Relaxed structures from a DFT study of NO adsorbed on Al-terminated RuAl(100)

They can include metastable forms and reference structures, such as a clean host or a free molecule. Learned potentials proposed many of the starting structures, and made any amorphous part.

A slab (Al48NORu36), relaxed in rev-vdW-DF2 with the first 48 atoms held:
86
Lattice="10.7907 0 0 -4.1503 9.9606 0 0 0 25" pbc="T T F"
Al 0 0 6
Al 4.15 0.83 6
Al 8.3 1.66 6
Al 1.66 2.49 6
Al 5.81 3.32 6
Al -0.83 4.15 6
Al 3.32 4.98 6
Al 7.471 5.81 6
Al 0.83 6.64 6
Al 4.98 7.471 6
Al -1.66 8.3 6
Al 2.49 9.131 6
Ru 2.075 0.415 7.496
Ru 6.225 1.245 7.496
Ru -0.415 2.075 7.496
Ru 3.735 2.905 7.496
Ru 7.886 3.735 7.496
Ru 1.245 4.565 7.496
Ru 5.395 5.395 7.496
Ru -1.245 6.225 7.496
Ru 2.905 7.056 7.496
Ru 7.055 7.886 7.496
Ru 0.415 8.716 7.496
Ru 4.565 9.546 7.496
Al 0 0 8.993
Al 4.15 0.83 8.993
Al 8.3 1.66 8.993
Al 1.66 2.49 8.993
Al 5.81 3.32 8.993
Al -0.83 4.15 8.993
Al 3.32 4.98 8.993
Al 7.471 5.81 8.993
Al 0.83 6.64 8.993
Al 4.98 7.471 8.993
Al -1.66 8.3 8.993
Al 2.49 9.131 8.993
Ru 2.075 0.415 10.489
Ru 6.225 1.245 10.489
Ru -0.415 2.075 10.489
Ru 3.735 2.905 10.489
Ru 7.886 3.735 10.489
Ru 1.245 4.565 10.489
Ru 5.395 5.395 10.489
Ru -1.245 6.225 10.489
Ru 2.905 7.056 10.489
Ru 7.055 7.886 10.489
Ru 0.415 8.716 10.489
Ru 4.565 9.546 10.489
Al 4.152 0.839 11.985
Al 8.259 1.664 11.965
Al 1.673 2.483 11.973
Al 5.806 3.318 11.991
Al -0.841 4.16 11.973
Al 3.34 4.974 11.965
Al 7.478 5.816 11.985
Al 0.817 6.656 11.965
Al 4.99 7.466 11.967
Al -1.66 8.295 11.991
Al 2.483 9.138 11.967
Al -4.13 9.924 11.965
Ru -0.447 2.027 13.368
Ru 1.251 4.574 13.465
Ru 5.398 5.402 13.535
Ru 2.906 7.057 13.511
Ru 0.42 8.72 13.535
Ru 4.572 9.556 13.491
Ru 2.057 0.447 13.575
Ru 6.23 1.25 13.56
Ru 3.711 2.907 13.573
Ru 7.922 3.731 13.575
Ru -1.234 6.203 13.573
Ru 7.058 7.892 13.56
Al 4.142 0.831 14.813
Al 5.815 3.331 14.799
Al 3.301 4.988 14.791
Al 7.475 5.803 14.813
Al 0.844 6.626 14.791
Al 4.972 7.497 14.787
Al -1.652 8.309 14.799
Al 2.517 9.133 14.787
Al 0.01 0.009 14.89
Al 8.305 1.672 14.89
Al 1.551 2.542 14.885
Al -0.74 4.069 14.884
N 10.067 1.613 15.622
O 0.097 2.844 16.153

A slab (Al48NORu36), relaxed in rev-vdW-DF2 with the first 48 atoms held:
86
Lattice="10.7907 0 0 -4.1503 9.9606 0 0 0 25" pbc="T T F"
Al 0 0 6
Al 4.15 0.83 6
Al 8.3 1.66 6
Al 1.66 2.49 6
Al 5.81 3.32 6
Al -0.83 4.15 6
Al 3.32 4.98 6
Al 7.471 5.81 6
Al 0.83 6.64 6
Al 4.98 7.471 6
Al -1.66 8.3 6
Al 2.49 9.131 6
Ru 2.075 0.415 7.496
Ru 6.225 1.245 7.496
Ru -0.415 2.075 7.496
Ru 3.735 2.905 7.496
Ru 7.886 3.735 7.496
Ru 1.245 4.565 7.496
Ru 5.395 5.395 7.496
Ru -1.245 6.225 7.496
Ru 2.905 7.056 7.496
Ru 7.055 7.886 7.496
Ru 0.415 8.716 7.496
Ru 4.565 9.546 7.496
Al 0 0 8.993
Al 4.15 0.83 8.993
Al 8.3 1.66 8.993
Al 1.66 2.49 8.993
Al 5.81 3.32 8.993
Al -0.83 4.15 8.993
Al 3.32 4.98 8.993
Al 7.471 5.81 8.993
Al 0.83 6.64 8.993
Al 4.98 7.471 8.993
Al -1.66 8.3 8.993
Al 2.49 9.131 8.993
Ru 2.075 0.415 10.489
Ru 6.225 1.245 10.489
Ru -0.415 2.075 10.489
Ru 3.735 2.905 10.489
Ru 7.886 3.735 10.489
Ru 1.245 4.565 10.489
Ru 5.395 5.395 10.489
Ru -1.245 6.225 10.489
Ru 2.905 7.056 10.489
Ru 7.055 7.886 10.489
Ru 0.415 8.716 10.489
Ru 4.565 9.546 10.489
Al 10.783 0.007 11.967
Al 4.17 0.794 11.965
Al 8.303 1.669 11.985
Al 1.619 2.494 11.965
Al 5.823 3.313 11.974
Al -0.834 4.148 11.991
Al 3.309 4.989 11.974
Al 7.49 5.804 11.965
Al 0.838 6.645 11.986
Al 4.967 7.486 11.965
Al -1.65 8.296 11.967
Al 2.49 9.125 11.991
Ru 3.704 2.857 13.371
Ru 2.082 0.425 13.49
Ru 5.402 5.404 13.465
Ru -1.243 6.232 13.534
Ru 7.057 7.887 13.511
Ru 4.571 9.55 13.535
Ru 6.208 1.276 13.574
Ru -0.41 2.08 13.56
Ru 7.861 3.737 13.573
Ru 1.282 4.561 13.576
Ru 2.917 7.032 13.574
Ru 0.418 8.721 13.56
Al 0.027 0.002 14.787
Al 8.292 1.661 14.812
Al -0.825 4.161 14.799
Al 7.452 5.818 14.791
Al 0.834 6.633 14.813
Al 4.995 7.456 14.791
Al -1.668 8.326 14.787
Al 2.498 9.139 14.798
Al 4.159 0.838 14.89
Al 1.665 2.501 14.891
Al 5.702 3.371 14.885
Al 3.411 4.898 14.886
N 3.429 2.444 15.619
O 4.248 3.672 16.154
